Relaxed crystal structures

BiVO4 (P3221), relaxed in PBE:
{"group": "P3_221", "cell": {"a": 7.483, "c": 6.846}, "sites": [["Bi", "3a", 0.5004, 0, "2/3"], ["V", "3b", 0.4412, 0, "1/6"], ["O", "6c", 0.3994, 0.1774, 1.0465], ["O", "6c", 0.5086, 0.8829, 0.9876]]}

LaVO4 (P6222), relaxed in PBE:
{"group": "P6_222", "cell": {"a": 7.462, "c": 6.772}, "sites": [["La", "3c", 0.5, 0, 0], ["V", "3d", 0.5, 0, 0.5], ["O", "12k", 0.1452, 0.4444, 0.3245]]}

BiVO4 (Cc), relaxed in PBE:
{"group": "Cc", "cell": {"a": 7.175, "b": 8.349, "c": 7.249, "beta": 113.77}, "sites": [["Bi", "4a", 0.664, 0.8113, 0], ["V", "4a", 0.0492, 1.1166, 0.3856], ["O", "4a", 0.9844, 0.7903, 0.0712], ["O", "4a", 0.1867, 0.2497, 0.2981], ["O", "4a", 0.8275, 0.0587, 0.2074], ["O", "4a", 0.1951, 0.9513, 0.4872]]}

BiVO4 (R3), relaxed in PBE:
{"group": "R3", "cell": {"a": 16.912, "c": 8.949}, "sites": [["Bi", "9b", 0.4092, -0.0028, 0.5], ["V", "9b", 0.1046, -0.0126, -0.0009], ["O", "9b", 0.3508, 0.03, -0.0374], ["O", "9b", 0.9067, 0.0113, 0.0113], ["O", "9b", 0.1699, 0.9833, 0.134], ["O", "9b", 0.1507, -0.0208, 0.8389]]}

BiVO4 (P321), relaxed in PBE:
{"group": "P321", "cell": {"a": 9.55, "c": 5.332}, "sites": [["Bi", "1a", 0, 0, 0], ["Bi", "2d", "1/3", "2/3", 0.3845], ["V", "3f", 0.712, 0, 0.5], ["O", "6g", 0.067, 0.8433, 0.2598], ["O", "6g", 0.1594, 0.6818, 0.6043]]}

BiVO4 (Cm), relaxed in PBE:
{"group": "Cm", "cell": {"a": 11.71, "b": 8.709, "c": 7.252, "beta": 92.12}, "sites": [["Bi", "4b", 0.9187, 0.2222, 0], ["Bi", "2a", 0.1415, 0, 0.3414], ["V", "2a", 0.1596, 0, -0.1325], ["V", "4b", 0.9182, 0.3081, 0.482], ["O", "2a", 0.8586, 0, 0.0193], ["O", "4b", 0.0981, 0.1603, 0.9698], ["O", "2a", 0.2984, 0, -0.0708], ["O", "2a", 0.1355, 0, 0.632], ["O", "4b", 1.0031, 0.2045, 0.3376], ["O", "4b", 0.906, 0.2242, 0.6912], ["O", "2a", 0.472, 0, 0.5095], ["O", "4b", 0.791, 0.3247, 0.3657]]}

BiVO4 (Amm2), relaxed in PBE:
{"group": "Amm2", "cell": {"a": 7.337, "b": 9.017, "c": 13.646}, "sites": [["Bi", "4d", 0, 0.2127, 0.9187], ["Bi", "2b", 0.5, 0, 0.1778], ["V", "2a", 0, 0, 0.1432], ["V", "4e", 0.5, 0.3119, 0.9072], ["O", "2a", 0, 0, 0.8642], ["O", "4d", 0, 0.1558, 0.069], ["O", "4c", 0.1919, 0, 0.2142], ["O", "8f", 0.3127, 0.2226, 0.9475], ["O", "2b", 0.5, 0, 0.4491], ["O", "4e", 0.5, 0.3236, 0.7803]]}

BiVO4 (R3), relaxed in PBE:
{"group": "R3", "cell": {"a": 16.131, "c": 6.094}, "sites": [["Bi", "9b", 0.4048, 0.2235, 0.3438], ["V", "9b", 0.223, 0.1153, 0.0331], ["O", "9b", 0.1442, -0.0075, 0.0102], ["O", "9b", 0.2044, 0.1833, -0.1677], ["O", "9b", 0.3417, 0.142, 0.0428], ["O", "9b", 0.2088, 0.1612, 0.2655]]}

BiVO4 (C2), relaxed in PBE:
{"group": "C2", "cell": {"a": 14.606, "b": 10.231, "c": 9.69, "beta": 124.01}, "sites": [["Bi", "2a", 0, 0.971, 0], ["Bi", "4c", 0.0851, 0.1925, 0.762], ["V", "2b", 0, 0.4647, 0.5], ["V", "4c", 0.2956, -0.0036, 0.1209], ["O", "4c", 0.1917, -0.0558, 0.1327], ["O", "4c", 0.246, 0.1055, -0.0381], ["O", "4c", -0.0093, 0.1068, 0.8329], ["O", "4c", 0.1447, 0.3642, 0.9135], ["O", "4c", -0.0592, 0.3631, 0.5624], ["O", "4c", 0.0997, 0.5602, 0.679]]}
